Relaxed surfaces of ScFe2SiC (Cmcm)

Miller indices refer to the conventional cell with roughly a = 3.6 Å, b = 10.3 Å, c = 6.6 Å. A slab's termination, or an adsorbate's site, needn't be the most stable one. Unless it was free, the lattice is the bulk crystal's, which may come from another functional.

A (112) slab (16 C, 32 Fe, 16 Sc and 16 Si atoms), relaxed in r2SCAN:
80
Lattice="9.6634 0 0 2.3705 10.9035 0 0 0 23.2322" pbc="T T F"
Si 1.151 2.457 7.392
Si 2.336 7.909 7.392
Fe 3.255 3.273 7.619
Fe 4.44 8.725 7.618
Fe 8.716 3.104 8.002
C 8.446 4.883 7.998
Fe 9.902 8.556 8.002
C 9.631 10.335 7.998
C 3.63 4.937 8.051
C 4.816 10.389 8.051
Sc 6.065 4.554 8.152
Sc 1.208 5.272 8.233
Sc 7.251 10.005 8.152
Sc 2.393 10.724 8.232
Fe 7.012 1.183 8.32
Fe 8.197 6.634 8.32
Si 4.88 1.915 8.444
Si 6.065 7.367 8.444
Fe 2.698 1.124 8.706
Fe 3.883 6.576 8.706
Fe 1.026 2.734 9.772
Fe 2.211 8.186 9.772
Si 8.532 1.872 9.905
Si 9.717 7.324 9.906
Fe 6.37 2.611 10.261
Fe 7.555 8.063 10.261
Sc 3.704 4.004 10.379
C 1.284 4.375 10.429
C 6.102 4.391 10.445
Sc 4.889 9.455 10.378
C 2.469 9.827 10.429
C 7.287 9.843 10.444
Fe 4.693 0.722 10.54
Sc 8.52 4.736 10.545
Fe 5.878 6.174 10.54
Sc 9.705 10.188 10.545
Si 2.517 1.39 10.996
Si 3.702 6.842 10.996
Fe 0.361 0.57 11.059
Fe 1.546 6.022 11.059
Si 6.143 1.386 12.236
Fe 8.299 2.206 12.173
Si 7.328 6.838 12.236
Fe 9.484 7.658 12.173
Fe 3.967 2.054 12.692
Sc 1.325 3.492 12.687
Fe 5.152 7.505 12.692
Sc 2.51 8.944 12.687
C 3.743 3.837 12.788
C 8.561 3.852 12.803
C 4.928 9.289 12.788
C 9.746 9.304 12.803
Sc 6.141 4.225 12.854
Sc 7.326 9.676 12.854
Fe 2.29 0.165 12.971
Fe 3.476 5.617 12.971
Si 9.791 0.904 13.327
Si 10.977 6.356 13.326
Fe 7.634 0.042 13.46
Fe 8.819 5.494 13.46
Fe 5.962 1.652 14.526
Fe 7.147 7.104 14.526
Si 3.78 0.861 14.788
Si 4.965 6.313 14.788
Fe 1.648 1.594 14.912
Fe 2.833 7.045 14.912
Sc 8.637 2.956 15
Sc 9.823 8.407 15
Sc 3.78 3.674 15.081
Sc 4.965 9.126 15.081
C 1.399 3.345 15.234
C 6.215 3.291 15.181
Fe 1.129 5.124 15.231
C 7.4 8.743 15.181
C 2.584 8.797 15.234
Fe 2.314 10.576 15.231
Fe 6.59 4.955 15.614
Fe 7.776 10.406 15.613
Si 7.509 0.319 15.841
Si 8.694 5.771 15.841

A (112) slab with H added as an adsorbate (16 C, 32 Fe, 1 H, 16 Sc and 16 Si atoms, net moment 0.2 μB), relaxed in r2SCAN with the first 40 atoms held:
81
Lattice="9.6634 0 0 2.3705 10.9035 0 0 0 23.2322" pbc="T T F"
Si 1.151 2.457 6.142
Si 2.336 7.909 6.142
Fe 3.255 3.273 6.369
Fe 4.44 8.725 6.368
C 8.446 4.883 6.748
C 9.631 10.335 6.748
Fe 8.716 3.104 6.752
C 3.63 4.937 6.801
Fe 9.902 8.556 6.752
C 4.816 10.389 6.801
Sc 6.065 4.554 6.902
Sc 7.251 10.005 6.902
Sc 1.208 5.272 6.983
Sc 2.393 10.724 6.982
Fe 7.012 1.183 7.07
Fe 8.197 6.634 7.07
Si 4.88 1.915 7.194
Si 6.065 7.367 7.194
Fe 2.698 1.124 7.456
Fe 3.883 6.576 7.456
Fe 1.026 2.734 8.522
Fe 2.211 8.186 8.522
Si 8.532 1.872 8.655
Si 9.717 7.324 8.656
Fe 6.37 2.611 9.011
Fe 7.555 8.063 9.011
Sc 3.704 4.004 9.129
Sc 4.889 9.455 9.128
C 1.284 4.375 9.179
C 6.102 4.391 9.195
C 2.469 9.827 9.179
C 7.287 9.843 9.194
Fe 4.693 0.722 9.29
Sc 8.52 4.736 9.295
Fe 5.878 6.174 9.29
Sc 9.705 10.188 9.295
Si 2.517 1.39 9.746
Si 3.702 6.842 9.746
Fe 0.361 0.57 9.809
Fe 1.546 6.022 9.809
Fe 8.314 2.205 10.925
Fe 9.475 7.652 10.919
Si 6.161 1.384 10.987
Si 7.316 6.841 10.99
Fe 3.987 2.056 11.419
Sc 1.328 3.474 11.448
Sc 2.494 8.946 11.429
C 3.748 3.835 11.532
Fe 5.135 7.504 11.459
C 9.737 9.296 11.549
C 8.56 3.852 11.554
Sc 6.139 4.224 11.602
C 4.917 9.294 11.551
Sc 7.317 9.676 11.613
Fe 2.299 0.173 11.702
Fe 3.47 5.616 11.721
Si 9.797 0.895 12.086
Si 10.965 6.345 12.072
Fe 7.643 0.032 12.203
Fe 8.803 5.495 12.212
Fe 5.965 1.642 13.272
Fe 7.122 7.104 13.287
Si 3.787 0.878 13.504
Si 4.943 6.319 13.567
Fe 2.814 7.048 13.646
Fe 1.63 1.543 13.744
Sc 8.627 2.951 13.748
Sc 9.79 8.388 13.742
Sc 3.774 3.669 13.82
Sc 4.911 9.168 13.844
C 6.215 3.281 13.926
C 7.364 8.749 13.932
C 1.397 3.32 13.953
Fe 1.116 5.099 13.963
C 2.532 8.782 13.96
Fe 2.308 10.561 14.027
Fe 6.575 4.946 14.361
Fe 7.752 10.405 14.376
Si 7.497 0.289 14.566
Si 8.68 5.756 14.588
H 1.275 0.227 14.829
